Relaxed structures from a DFT study of these cases:
- tetrakis(tert-butoxo)hafnium adsorbed on a full inhibitor layer of bis(dimethylamino)dimethylsilane (bound by SiMe2(NMe2)2 → SiC6H17N2* + ½ H2; 1.9 per nm²) on bare Ru(0001)
- the reaction Hf(OtBu)4 → C16H35HfO4* + H* (by C-H scission; Hf(OtBu)4 = tetrakis(tert-butoxo)hafnium) at a full inhibitor layer of bis(dimethylamino)dimethylsilane (bound by SiMe2(NMe2)2 → SiC6H17N2* + ½ H2; 1.9 per nm²) on bare Ru(0001)
- the reaction [C6H17N2Si]* + Hf(OtBu)4 → OtBu* + [C6H17N2Si]Hf(OtBu)3* (Hf(OtBu)4 = tetrakis(tert-butoxo)hafnium) at a full inhibitor layer of bis(dimethylamino)dimethylsilane (bound by SiMe2(NMe2)2 → SiC6H17N2* + ½ H2; 1.9 per nm²) on bare Ru(0001)
- the reaction Hf(OtBu)4 → Hf(OtBu)3* + OtBu* (Hf(OtBu)4 = tetrakis(tert-butoxo)hafnium) at a full inhibitor layer of bis(dimethylamino)dimethylsilane (bound by SiMe2(NMe2)2 → SiC6H17N2* + ½ H2; 1.9 per nm²) on bare Ru(0001)
- tetrakis(tert-butoxo)hafnium adsorbed on a full inhibitor layer of bis(dimethylamino)dimethylsilane (bound by SiMe2(NMe2)2 → SiC6H17N2* + ½ H2; 1.9 per nm²), less one molecule per cell, on bare Ru(0001)
- the reaction Hf(OtBu)4 → C16H35HfO4* + H* (by C-H scission; Hf(OtBu)4 = tetrakis(tert-butoxo)hafnium) at a full inhibitor layer of bis(dimethylamino)dimethylsilane (bound by SiMe2(NMe2)2 → SiC6H17N2* + ½ H2; 1.9 per nm²), less one molecule per cell, on bare Ru(0001)
- the reaction Hf(OtBu)4 → Hf(OtBu)3* + OtBu* (Hf(OtBu)4 = tetrakis(tert-butoxo)hafnium) at a full inhibitor layer of bis(dimethylamino)dimethylsilane (bound by SiMe2(NMe2)2 → SiC6H17N2* + ½ H2; 1.9 per nm²), less one molecule per cell, on bare Ru(0001)
- the reaction [C6H17N2Si]* + Hf(OtBu)4 → OtBu* + [C6H17N2Si]Hf(OtBu)3* (Hf(OtBu)4 = tetrakis(tert-butoxo)hafnium) at a full inhibitor layer of bis(dimethylamino)dimethylsilane (bound by SiMe2(NMe2)2 → SiC6H17N2* + ½ H2; 1.9 per nm²), less one molecule per cell, on bare Ru(0001)

They can include metastable forms and reference structures, such as a clean host or a free molecule. Learned potentials proposed many of the starting structures, and made any amorphous part.

A slab (C28H70HfN4O4Ru100Si2), relaxed in r2SCAN+rVV10 with the first 50 atoms held:
209
Lattice="13.485 0 0 -6.7425 11.6784 0 0 0 30" pbc="T T F"
Ru 0 1.557 6
Ru 2.697 1.557 6
Ru 5.394 1.557 6
Ru 8.091 1.557 6
Ru 10.788 1.557 6
Ru -1.349 3.893 6
Ru 1.348 3.893 6
Ru 4.045 3.893 6
Ru 6.742 3.893 6
Ru 9.439 3.893 6
Ru -2.697 6.229 6
Ru 0 6.229 6
Ru 2.697 6.229 6
Ru 5.394 6.229 6
Ru 8.091 6.229 6
Ru -4.046 8.564 6
Ru -1.349 8.564 6
Ru 1.348 8.564 6
Ru 4.045 8.564 6
Ru 6.742 8.564 6
Ru -5.394 10.9 6
Ru -2.697 10.9 6
Ru 0 10.9 6
Ru 2.697 10.9 6
Ru 5.394 10.9 6
Ru 1.348 0.779 8.126
Ru 4.045 0.779 8.126
Ru 6.742 0.779 8.126
Ru 9.439 0.779 8.126
Ru 12.136 0.779 8.126
Ru 0 3.114 8.126
Ru 2.697 3.114 8.126
Ru 5.394 3.114 8.126
Ru 8.091 3.114 8.126
Ru 10.788 3.114 8.126
Ru -1.349 5.45 8.126
Ru 1.348 5.45 8.126
Ru 4.045 5.45 8.126
Ru 6.742 5.45 8.126
Ru 9.439 5.45 8.126
Ru -2.697 7.786 8.126
Ru 0 7.786 8.126
Ru 2.697 7.786 8.126
Ru 5.394 7.786 8.126
Ru 8.091 7.786 8.126
Ru -4.046 10.121 8.126
Ru -1.349 10.121 8.126
Ru 1.348 10.121 8.126
Ru 4.045 10.121 8.126
Ru 6.742 10.121 8.126
Ru 2.689 1.561 10.245
Ru 5.395 1.559 10.24
Ru 8.091 1.556 10.241
Ru 9.446 3.891 10.249
Ru 8.09 6.225 10.249
Ru -4.042 8.563 10.246
Ru -1.351 8.583 10.248
Ru 1.346 8.563 10.243
Ru 6.743 8.565 10.243
Ru -5.397 10.902 10.237
Ru -2.693 10.909 10.238
Ru 5.391 10.903 10.244
Ru -0.011 1.562 10.269
Ru 10.804 1.558 10.252
Ru -1.339 3.884 10.255
Ru 1.345 3.889 10.256
Ru 4.056 3.895 10.258
Ru 6.733 3.901 10.269
Ru -2.697 6.222 10.262
Ru 0.002 6.231 10.263
Ru 2.706 6.221 10.258
Ru 5.399 6.218 10.254
Ru 4.045 8.564 10.253
Ru -0.017 10.892 10.253
Ru 2.696 10.896 10.253
Ru 1.376 0.777 12.277
Ru 4.025 0.81 12.298
Ru 6.774 0.76 12.275
Ru 9.412 0.755 12.265
Ru 2.691 3.083 12.275
Ru 8.101 3.109 12.265
Ru 10.745 3.108 12.347
Ru -1.351 5.463 12.286
Ru 1.35 5.479 12.285
Ru 9.444 5.468 12.284
Ru -2.703 7.762 12.304
Ru 0.009 7.768 12.29
Ru 2.672 7.799 12.295
Ru 5.386 7.819 12.274
Ru 8.125 7.817 12.273
Ru -4.098 10.114 12.306
Ru 1.371 10.129 12.29
Ru 4.031 10.086 12.292
Ru 6.766 10.091 12.276
Ru 12.137 0.728 12.373
Ru 0.021 3.13 12.41
Ru 5.408 3.081 12.374
Ru 4.025 5.456 12.358
Ru 6.779 5.487 12.382
Ru -1.316 10.072 12.448
H -2.691 10.931 13.269
C 10.435 2.961 14.477
H -1.4 5.017 14.549
C 3.898 5.504 14.518
H -2.935 7.697 14.525
N 12.153 0.55 14.637
H 7.619 2.668 14.648
N 5.529 3.013 14.637
H 5.646 7.536 14.564
C -0.922 9.778 14.56
H 0.781 0.275 14.716
N -0.162 3.289 14.731
N 6.798 5.73 14.662
H 7.403 7.752 14.726
H -0.046 9.123 14.666
H 4.291 10.437 14.688
H 10.049 0.22 14.849
H 6.623 1.221 14.752
H 4.356 1.273 14.783
H 9.575 2.345 14.76
H 0.326 5.344 14.831
H 8.886 5.949 14.81
H 6.569 10.478 14.79
H 3.449 2.778 14.867
H 10.274 3.952 14.908
H 2.991 5.015 14.878
H 3.815 6.542 14.852
H -3.857 10.012 14.912
H -0.586 10.77 14.889
C 6.551 7.137 15.044
C 6.709 2.263 15.09
C -0.506 4.682 15.094
C 4.256 11.442 15.136
C 6.61 11.523 15.131
H 1.46 2.002 15.189
Si 11.939 2.245 15.189
C 4.364 2.292 15.189
H 1.814 3.728 15.214
H 8.301 4.32 15.166
Si 5.402 4.729 15.186
C 8.083 5.373 15.292
H -1.402 7.219 15.306
C -2.299 7.829 15.42
C 1.071 2.976 15.473
H 3.257 8.566 15.63
C -1.926 9.287 15.613
H 1.598 7.977 15.761
C -3.188 10.127 15.772
H -2.942 11.185 15.878
H 6.439 7.241 16.135
H 1.953 9.679 16.081
H 6.798 2.259 16.185
H -0.706 4.783 16.172
C 2.33 8.66 16.203
H 4.301 11.33 16.227
H 6.655 11.528 16.23
H 4.406 2.239 16.286
H -2.883 7.469 16.273
H 8.077 5.614 16.364
H 0.909 3.016 16.559
H -3.721 9.801 16.67
O -1.233 9.37 16.865
C 11.9 2.175 17.074
C 5.552 4.617 17.066
H 3.899 6.697 17.306
H 10.949 1.74 17.395
H 6.331 3.92 17.385
H 2.203 6.22 17.424
H -0.784 1.593 17.535
H -1.545 3.181 17.499
H 4.61 4.291 17.514
H 5.792 5.585 17.512
C 2.545 8.336 17.677
H 7.307 0.232 17.805
H -2.571 5.618 17.777
C 2.968 6.883 17.84
H 4.554 9.159 17.795
H 4.813 0.414 17.953
H 3.259 10.307 18.189
C 3.586 9.27 18.291
O 1.329 8.521 18.371
H -0.193 5.305 18.531
Hf -0.533 8.945 18.583
C 7.398 0.62 18.825
H 7.539 1.703 18.77
C -2.905 5.617 18.818
H 4.955 1.92 18.889
H 9.706 6.266 18.899
H 3.108 6.638 18.895
C 4.904 0.83 18.959
H 10.287 4.599 19.088
H 8.282 0.178 19.288
O -1.487 7.456 19.358
H 3.707 9.052 19.353
H 4.012 0.558 19.526
C 6.15 0.263 19.637
C -0.534 5.276 19.57
C -1.791 6.129 19.731
O -0.715 10.532 19.693
H -0.722 4.237 19.847
H 0.269 5.666 20.199
C 6.274 0.778 21.067
H 6.339 1.868 21.09
C -2.253 6.139 21.185
H -3.12 6.792 21.294
H 7.168 0.364 21.536
H -2.525 5.135 21.519
H 5.406 0.465 21.648
H -1.457 6.516 21.828

A slab (C28H70HfN4O4Ru100Si2), relaxed in r2SCAN+rVV10 with the first 50 atoms held:
209
Lattice="13.485 0 0 -6.7425 11.6784 0 0 0 30" pbc="T T F"
Ru 0 1.557 6
Ru 2.697 1.557 6
Ru 5.394 1.557 6
Ru 8.091 1.557 6
Ru 10.788 1.557 6
Ru -1.349 3.893 6
Ru 1.348 3.893 6
Ru 4.045 3.893 6
Ru 6.742 3.893 6
Ru 9.439 3.893 6
Ru -2.697 6.229 6
Ru 0 6.229 6
Ru 2.697 6.229 6
Ru 5.394 6.229 6
Ru 8.091 6.229 6
Ru -4.046 8.564 6
Ru -1.349 8.564 6
Ru 1.348 8.564 6
Ru 4.045 8.564 6
Ru 6.742 8.564 6
Ru -5.394 10.9 6
Ru -2.697 10.9 6
Ru 0 10.9 6
Ru 2.697 10.9 6
Ru 5.394 10.9 6
Ru 1.348 0.779 8.126
Ru 4.045 0.779 8.126
Ru 6.742 0.779 8.126
Ru 9.439 0.779 8.126
Ru 12.136 0.779 8.126
Ru 0 3.114 8.126
Ru 2.697 3.114 8.126
Ru 5.394 3.114 8.126
Ru 8.091 3.114 8.126
Ru 10.788 3.114 8.126
Ru -1.349 5.45 8.126
Ru 1.348 5.45 8.126
Ru 4.045 5.45 8.126
Ru 6.742 5.45 8.126
Ru 9.439 5.45 8.126
Ru -2.697 7.786 8.126
Ru 0 7.786 8.126
Ru 2.697 7.786 8.126
Ru 5.394 7.786 8.126
Ru 8.091 7.786 8.126
Ru -4.046 10.121 8.126
Ru -1.349 10.121 8.126
Ru 1.348 10.121 8.126
Ru 4.045 10.121 8.126
Ru 6.742 10.121 8.126
Ru 5.398 1.562 10.245
Ru 8.088 1.556 10.24
Ru 9.445 3.892 10.247
Ru 8.09 6.226 10.249
Ru -4.042 8.564 10.246
Ru -1.351 8.577 10.241
Ru 1.354 8.559 10.246
Ru 6.745 8.568 10.243
Ru -5.395 10.903 10.241
Ru -2.693 10.908 10.232
Ru 5.394 10.903 10.245
Ru -0.015 1.564 10.271
Ru 2.693 1.561 10.251
Ru 10.803 1.56 10.256
Ru -1.342 3.884 10.259
Ru 1.347 3.889 10.261
Ru 4.057 3.892 10.259
Ru 6.731 3.902 10.274
Ru -2.693 6.227 10.261
Ru 0.003 6.224 10.257
Ru 2.702 6.224 10.252
Ru 5.401 6.218 10.252
Ru 4.04 8.564 10.255
Ru -0.016 10.899 10.252
Ru 2.698 10.899 10.259
Ru 1.375 0.781 12.297
Ru 4.06 0.76 12.296
Ru 6.757 0.765 12.283
Ru 9.409 0.765 12.269
Ru 2.685 3.104 12.28
Ru 8.1 3.108 12.267
Ru -1.36 5.459 12.29
Ru 1.357 5.465 12.277
Ru 9.449 5.469 12.282
Ru -2.726 7.774 12.305
Ru -0.008 7.789 12.321
Ru 2.702 7.792 12.292
Ru 5.385 7.823 12.271
Ru 8.118 7.821 12.271
Ru -4.056 10.118 12.302
Ru 1.374 10.147 12.299
Ru 4.043 10.084 12.289
Ru 6.759 10.092 12.281
Ru 12.13 0.724 12.376
Ru 0.012 3.128 12.402
Ru 5.407 3.094 12.379
Ru 10.737 3.114 12.352
Ru 4.023 5.467 12.356
Ru 6.78 5.497 12.381
Ru -1.298 10.077 12.364
H -4.054 11.666 13.384
H 0.071 8.19 14.177
C -0.407 9.249 14.167
C 10.415 2.977 14.484
H -1.425 4.998 14.518
C 3.886 5.562 14.514
H -3.086 8.346 14.52
H 0.47 9.865 14.469
N 5.504 3.074 14.647
H 5.644 7.581 14.582
N 12.086 0.538 14.651
H 7.59 2.723 14.712
N -0.182 3.277 14.711
N 6.804 5.777 14.656
H 7.404 7.803 14.694
H 4.185 10.445 14.718
H 0.702 0.244 14.819
H 9.969 0.251 14.807
H 4.331 1.337 14.816
H 6.591 1.283 14.818
H 9.546 2.372 14.764
H 3.42 2.842 14.777
H 0.306 5.332 14.778
H 8.891 6.003 14.796
H 6.48 10.452 14.79
H 10.265 3.971 14.914
H 2.985 5.052 14.857
H 3.781 6.599 14.852
C 6.562 7.186 15.037
H -2.619 10.802 15.023
H 1.45 1.999 15.143
C 6.671 2.329 15.144
C -0.522 4.674 15.06
H -1.91 7.116 15.083
C 4.159 11.464 15.135
Si 11.915 2.243 15.187
C 4.315 2.372 15.17
H 1.789 3.729 15.188
H 8.313 4.372 15.156
Si 5.394 4.794 15.18
C 6.514 11.483 15.172
C 8.092 5.424 15.282
C -2.358 8.085 15.309
C 1.056 2.967 15.443
C -1.287 9.153 15.434
C -1.914 10.491 15.796
H -1.139 11.254 15.893
H -0.71 4.794 16.138
H 6.483 7.292 16.13
H 6.733 2.355 16.24
H -2.918 8.008 16.246
H 4.167 11.384 16.231
H 4.291 2.37 16.269
H 6.502 11.443 16.271
H 8.089 5.668 16.353
H 0.902 2.995 16.53
O -0.43 8.768 16.517
H 2.574 8.38 16.692
H 1.328 6.227 16.77
H -2.443 10.407 16.752
H 7.651 0.057 17.012
C 11.91 2.189 17.073
C 5.549 4.732 17.064
H 2.767 5.318 17.246
H 4.08 7.572 17.152
H 10.973 1.745 17.419
H 6.489 4.29 17.403
H -0.757 1.621 17.521
H -1.538 3.2 17.487
H 4.737 4.165 17.524
H 5.5 5.743 17.477
H -2.657 5.937 17.462
C 3.182 8.056 17.543
C 1.92 5.892 17.625
H 5.473 1.035 17.942
H 8.558 1.277 17.928
H -4.383 7.713 17.95
C 8.114 0.278 17.976
H 3.484 8.936 18.117
H 2.173 11.231 18.144
H 1.303 5.242 18.251
C 2.384 7.101 18.43
Hf -0.367 8.76 18.439
C -2.613 5.697 18.528
H 10.173 4.881 18.729
H -1.603 5.35 18.765
C 5.968 1.209 18.9
H 6.358 2.23 18.915
O 1.23 7.782 18.896
C 9.153 7.461 19.011
C 7.082 0.186 19.101
O -1.998 7.942 19.077
O -0.248 10.579 19.077
H 8.383 6.716 19.228
H 4.099 6.138 19.348
C -2.944 6.932 19.365
C 3.196 6.675 19.646
H -4.547 8.362 19.589
H 5.225 1.109 19.693
H 3.485 7.551 20.229
H 2.598 6.021 20.283
C 7.754 0.38 20.457
H 8.223 1.364 20.526
H 1.778 11.295 20.606
C -2.856 6.607 20.853
H 9.904 5.838 21.131
H -1.855 6.246 21.099
H 7.016 0.288 21.255
H -3.055 7.503 21.442

A slab (C12H34N4Ru100Si2), relaxed in r2SCAN+rVV10 with the first 50 atoms held:
152
Lattice="13.485 0 0 -6.7425 11.6784 0 0 0 25" pbc="T T F"
Ru 0 1.557 6
Ru 2.697 1.557 6
Ru 5.394 1.557 6
Ru 8.091 1.557 6
Ru 10.788 1.557 6
Ru -1.349 3.893 6
Ru 1.348 3.893 6
Ru 4.045 3.893 6
Ru 6.742 3.893 6
Ru 9.439 3.893 6
Ru -2.697 6.229 6
Ru 0 6.229 6
Ru 2.697 6.229 6
Ru 5.394 6.229 6
Ru 8.091 6.229 6
Ru -4.046 8.564 6
Ru -1.349 8.564 6
Ru 1.348 8.564 6
Ru 4.045 8.564 6
Ru 6.742 8.564 6
Ru -5.394 10.9 6
Ru -2.697 10.9 6
Ru 0 10.9 6
Ru 2.697 10.9 6
Ru 5.394 10.9 6
Ru 1.348 0.779 8.126
Ru 4.045 0.779 8.126
Ru 6.742 0.779 8.126
Ru 9.439 0.779 8.126
Ru 12.136 0.779 8.126
Ru 0 3.114 8.126
Ru 2.697 3.114 8.126
Ru 5.394 3.114 8.126
Ru 8.091 3.114 8.126
Ru 10.788 3.114 8.126
Ru -1.349 5.45 8.126
Ru 1.348 5.45 8.126
Ru 4.045 5.45 8.126
Ru 6.742 5.45 8.126
Ru 9.439 5.45 8.126
Ru -2.697 7.786 8.126
Ru 0 7.786 8.126
Ru 2.697 7.786 8.126
Ru 5.394 7.786 8.126
Ru 8.091 7.786 8.126
Ru -4.046 10.121 8.126
Ru -1.349 10.121 8.126
Ru 1.348 10.121 8.126
Ru 4.045 10.121 8.126
Ru 6.742 10.121 8.126
Ru 2.69 1.556 10.249
Ru 8.086 1.557 10.238
Ru 9.445 3.893 10.249
Ru -4.043 8.566 10.25
Ru -1.349 8.569 10.24
Ru 1.346 8.564 10.25
Ru 6.746 8.568 10.247
Ru -5.395 10.904 10.24
Ru 2.694 10.899 10.245
Ru 5.394 10.904 10.247
Ru -0.009 1.561 10.273
Ru 5.394 1.56 10.252
Ru 10.801 1.559 10.252
Ru -1.342 3.884 10.254
Ru 1.343 3.887 10.258
Ru 4.056 3.89 10.259
Ru 6.731 3.901 10.275
Ru -2.697 6.229 10.257
Ru -0.003 6.231 10.254
Ru 2.702 6.224 10.256
Ru 5.399 6.22 10.251
Ru 8.088 6.228 10.257
Ru 4.042 8.567 10.254
Ru -2.694 10.902 10.253
Ru -0.004 10.898 10.252
Ru 4.033 0.75 12.292
Ru 6.756 0.738 12.288
Ru 1.389 0.768 12.288
Ru 9.402 0.755 12.267
Ru 2.68 3.092 12.277
Ru 8.101 3.113 12.27
Ru 10.74 3.113 12.34
Ru -1.361 5.485 12.293
Ru 1.343 5.482 12.277
Ru 4.014 5.462 12.343
Ru 9.449 5.478 12.287
Ru -2.693 7.795 12.304
Ru -0.001 7.794 12.299
Ru 2.663 7.803 12.295
Ru 5.384 7.823 12.274
Ru 8.134 7.822 12.283
Ru -4.046 10.129 12.302
Ru -1.35 10.117 12.305
Ru 1.343 10.119 12.305
Ru 4.028 10.089 12.286
Ru 6.76 10.098 12.281
Ru 12.129 0.73 12.377
Ru 0.012 3.129 12.408
Ru 5.4 3.084 12.381
Ru 6.768 5.49 12.383
C 10.406 3.005 14.465
C 3.821 5.527 14.487
H 5.575 7.543 14.547
N 12.092 0.566 14.641
N 5.476 3.027 14.649
H -1.391 5.057 14.551
H 7.567 2.7 14.689
N -0.184 3.296 14.719
N 6.735 5.74 14.661
H 7.334 7.765 14.711
H 4.198 10.469 14.702
H 0.711 0.252 14.757
H 9.978 0.27 14.808
H 4.355 1.248 14.802
H 9.535 2.407 14.75
H 3.396 2.728 14.789
H 2.917 5.017 14.825
H 0.345 5.343 14.802
H 3.723 6.559 14.842
H 6.472 10.475 14.814
H 6.584 1.253 14.864
H 10.263 4.005 14.883
H 8.81 6.006 14.873
C 6.482 7.152 15.029
C 6.661 2.31 15.149
C -0.495 4.7 15.081
C 4.171 11.484 15.127
H 1.412 1.979 15.167
C 4.311 2.282 15.168
Si 11.902 2.272 15.177
H 1.795 3.696 15.223
H 8.259 4.353 15.159
Si 5.319 4.753 15.17
C 6.527 11.518 15.157
C 8.012 5.394 15.315
C 1.038 2.955 15.464
H 6.366 7.263 16.117
H 6.743 2.374 16.243
H -0.674 4.811 16.16
H 4.186 11.396 16.222
H 4.299 2.264 16.267
H 6.553 11.522 16.256
H 7.968 5.6 16.393
H 0.871 2.98 16.549
C 11.859 2.216 17.063
C 5.359 4.722 17.056
H 10.902 1.798 17.386
H 4.472 4.217 17.444
H 5.324 5.744 17.442
H -0.834 1.627 17.53
H -1.573 3.225 17.479
H 6.235 4.237 17.491
